Tetragonal K2CaBr4 from first principles

This crystal was modelled from Rb2CaBr4 (I4/mmm; itself a constructed crystal) by replacing Rb by K.

The geometry is from HSE06 (VASP, 450 eV cutoff) under symmetry constraints. Single-point runs followed with G0W0@r2SCAN (VASP). Values from r2SCAN (VASP) follow a separate relaxation.

Computing times, on virtual CPUs of a shared Intel Xeon server
Method | k-points | One run
HSE06 (VASP) | 3×3×3 | 4.9 min on 4 CPUs
r2SCAN (VASP) | 4×4×4 | 2.2 min on 1 CPU
rMS-RPBEl (VASP) | 4×4×4 | 2.8 min on 1 CPU
LAK (VASP) | 4×4×4 | 5.6 min on 1 CPU
DD-PBE0 (VASP) | 2×2×2 | 2.4 min on 1 CPU
G0W0@r2SCAN (VASP) | 4×4×4 | 29 min on 16 CPUs
evGW@r2SCAN (VASP) | 2×2×2 | 8.7 min on 16 CPUs
G0W0+BSE (VASP) | 4×4×4 | 13 min on 16 CPUs
One run is the wall time to compute the 7-atom cell from scratch, at fixed geometry with those k-points, plus any analysis of its bands, orbitals and charges, which differs between methods. One run of DD-PBE0 (VASP) leaves out the run for its permittivity. Semilocal runs correct the energies, forces and stresses of HSE06 (VASP) for a coarse k-mesh, and a single run's time leaves them out. The time of a method with +BSE in its name includes its semilocal bands and screening, but not the run whose gap it borrows.

A machine-learned potential finds that this structure, once disturbed, distorts and gains at least 26 meV per atom. The G0W0@r2SCAN gap is rough, as its basis and k-mesh aren't fully converged. The formation energy's elemental references include the Br2 molecule. The HSE06 k-mesh is coarse, which can put its gap about 0.05 eV off.

Property | Method and value
Band gap (eV) | HSE06 gives 5.11, G0W0@r2SCAN gives 6.53, r2SCAN gives 4.67
Formation energy (eV/atom) | HSE06 gives −2.040, r2SCAN gives −2.190
Volume per atom (Å³) | HSE06 gives 38.40, r2SCAN gives 37.65
Harmonic-mean electron mass (m_e) | HSE06 gives 0.398, r2SCAN gives 0.406
Harmonic-mean hole mass (m_e) | HSE06 gives 1.86, r2SCAN gives 1.91

In HSE06 the gap is indirect. evGW@r2SCAN tends to overestimate gaps. The self-consistent evGW@r2SCAN in the program VASP gives a band gap of 7.42 eV. rMS-RPBEl in the program VASP disagrees on the volume per atom, giving 41.84 Å³. Excitons were added by the Bethe-Salpeter equation (G0W0+BSE, in VASP), on PBEsol bands moved rigidly to the gap of G0W0@r2SCAN. In tests, such excitons' binding energies lay up to 35% above those of published calculations. The ions are held still. In a polar crystal their screening weakens the real binding, at times severalfold if it is well under 1 eV. The equation's k-mesh and limited bands can put its refractive index 5% off, or 10% near the absorption edge. Too narrow a borrowed gap puts the excitons too low by as much, and an index too high. In G0W0+BSE, the lowest direct exciton's binding energy is 0.87 eV, the lowest bright exciton's energy is 5.81 eV and the mean refractive index at 589 nm is 1.71. The binding energy counts from the smallest direct gap, and that exciton is bright.

At 0 K, PBEsol in the program VASP finds it unstable, with imaginary vibration at the zone centre (down to 36i cm⁻¹).

The crystal is tetragonal (I4/mmm). Its primitive cell in fractional coordinates:
a, b, c = 5.657, 5.657, 9.304 Å; α, β, γ = 107.7°, 72.3°, 90°
Ca 0 0 0
Br 0.5 0 0
Br 0 0.5 0
Br 0.1699 0.8301 0.6603
Br 0.8301 0.1699 0.3397
K 0.36 0.64 0.2801
K 0.64 0.36 0.7199

Ca has 6 Br at 2.83 to 2.85 Å.